Relaxed crystal structures

Er3Fe4Ge4 (Immm), relaxed in r2SCAN:
{"group": "Immm", "cell": {"a": 4.156, "b": 6.781, "c": 13.47}, "sites": [["Er", "2a", 0, 0, 0], ["Er", "4j", 0.5, 0, 0.3723], ["Fe", "8l", 0, 0.322, 0.3276], ["Ge", "4h", 0, 0.1949, 0.5], ["Ge", "4i", 0, 0, 0.2223]]}

CaEr2Fe4Ge4 (Immm), relaxed in r2SCAN:
{"group": "Immm", "cell": {"a": 4.202, "b": 6.813, "c": 13.535}, "sites": [["Ca", "2a", 0, 0, 0], ["Er", "4j", 0.5, 0, 0.3745], ["Fe", "8l", 0, 0.3218, 0.3246], ["Ge", "4h", 0, 0.192, 0.5], ["Ge", "4i", 0, 0, 0.2242]]}
